Relaxed surfaces of IrSi64 (R-3m)

Miller indices refer to the conventional cell with roughly a = 15.5 Å, c = 19.0 Å. A slab's termination, or an adsorbate's site, needn't be the most stable one. Unless it was free, the lattice is the bulk crystal's, which may come from another functional.

A (10-11) slab with Si64 beyond the crystal's formula (IrSi128), relaxed in r2SCAN:
129
Lattice="10.9217 0 0 -0.026 10.9217 0 0 0 34.8237" pbc="T T F"
Si 5.18 3.057 7.107
Si 7.851 5.735 7.107
Si 1.598 6.634 7.111
Si 4.266 9.308 7.111
Si 2.789 0.002 7.788
Si 6.685 1.444 7.789
Si 9.467 4.233 7.789
Si 10.9 8.133 7.788
Si 3.519 2.097 8.5
Si 6.186 4.725 8.492
Si 0.638 4.969 8.497
Si 8.807 7.397 8.5
Si 3.265 7.638 8.498
Si 5.929 10.272 8.497
Si 8.757 2.16 8.579
Si 0.688 10.209 8.566
Si 4.727 6.18 9.717
Si 10.2 0.72 9.807
Si 2.005 3.462 9.755
Si 7.439 8.908 9.755
Si 4.74 0.726 10.034
Si 10.181 6.18 10.034
Si 7.416 3.497 10.07
Si 2.027 8.873 10.062
Si 0.649 2.1 11.169
Si 3.374 4.831 11.158
Si 6.073 7.537 11.158
Si 8.797 10.268 11.169
Si 6.082 2.099 11.387
Si 8.811 4.835 11.387
Si 0.633 7.53 11.374
Si 3.367 10.271 11.374
Si 7.491 0.689 12.621
Si 1.993 0.759 12.61
Si 10.224 3.43 12.621
Si 4.691 3.502 12.644
Si 2.042 6.152 12.633
Si 7.404 6.222 12.644
Si 4.749 8.865 12.633
Si 10.142 8.927 12.61
Si 0.596 10.301 13.944
Si 3.359 2.096 13.994
Si 8.806 2.111 13.984
Si 0.667 4.784 13.977
Si 6.047 4.863 14.02
Si 3.361 7.542 14.011
Si 8.808 7.558 13.994
Si 6.114 10.243 13.977
Si 4.767 0.71 15.313
Si 10.173 0.747 15.26
Si 10.197 6.153 15.313
Si 1.963 8.938 15.346
Si 2.024 3.454 15.364
Si 7.438 3.476 15.352
Si 4.7 6.207 15.405
Si 7.447 8.889 15.364
Si 6.074 2.098 16.712
Si 0.626 2.231 16.749
Si 8.812 4.842 16.712
Si 0.63 7.504 16.693
Si 3.394 10.274 16.693
Si 8.667 10.29 16.749
Si 3.347 4.829 16.751
Si 6.075 7.563 16.751
Ir 10.87 0.052 17.412
Si 2.125 0.735 18.074
Si 7.398 0.751 18.13
Si 4.717 3.462 18.072
Si 10.162 3.522 18.13
Si 1.98 6.183 18.111
Si 7.445 6.197 18.072
Si 10.166 8.795 18.074
Si 4.717 8.927 18.111
Si 6.092 4.818 19.419
Si 3.345 2.136 19.459
Si 8.829 2.088 19.478
Si 0.595 4.872 19.51
Si 3.354 7.55 19.472
Si 8.768 7.572 19.459
Si 6.025 10.315 19.51
Si 0.619 10.278 19.564
Si 4.678 0.782 20.847
Si 1.984 3.468 20.829
Si 7.43 3.483 20.813
Si 4.745 6.162 20.804
Si 10.125 6.242 20.847
Si 1.986 8.915 20.84
Si 7.433 8.93 20.829
Si 10.196 0.724 20.88
Si 0.65 2.098 22.213
Si 6.043 2.161 22.19
Si 3.387 4.803 22.18
Si 8.749 4.874 22.19
Si 6.101 7.523 22.18
Si 0.568 7.596 22.203
Si 3.301 10.336 22.203
Si 8.799 10.267 22.213
Si 7.424 0.754 23.45
Si 10.159 3.495 23.45
Si 1.981 6.191 23.437
Si 4.71 8.926 23.437
Si 1.995 0.757 23.655
Si 4.719 3.489 23.666
Si 7.418 6.194 23.666
Si 10.143 8.925 23.655
Si 8.764 2.152 24.762
Si 0.611 4.845 24.789
Si 3.376 7.528 24.753
Si 6.052 10.299 24.789
Si 0.592 10.305 25.017
Si 3.353 2.117 25.069
Si 6.065 4.845 25.107
Si 8.787 7.564 25.069
Si 2.035 8.866 26.245
Si 4.863 0.754 26.327
Si 10.104 0.816 26.257
Si 7.527 3.387 26.326
Si 1.985 3.628 26.324
Si 10.154 6.057 26.327
Si 4.606 6.301 26.331
Si 7.272 8.928 26.324
Si 8.029 0.101 27.036
Si 10.814 2.892 27.036
Si 1.324 6.792 27.034
Si 4.107 9.581 27.034
Si 6.526 1.717 27.713
Si 9.194 4.392 27.713
Si 2.941 5.291 27.717
Si 5.612 7.968 27.717
